Relaxed crystal structures

MgHgO2 (R-3m), relaxed in HSE06:
{"group": "R-3m", "cell": {"a": 3.171, "c": 16.168}, "sites": [["Mg", "3a", 0, 0, 0], ["Hg", "3b", 0, 0, 0.5], ["O", "6c", 0, 0, 0.2641]]}

CaZnO2 (R-3m), relaxed in HSE06:
{"group": "R-3m", "cell": {"a": 3.227, "c": 15.412}, "sites": [["Ca", "3a", 0, 0, 0], ["Zn", "3b", 0, 0, 0.5], ["O", "6c", 0, 0, 0.243]]}
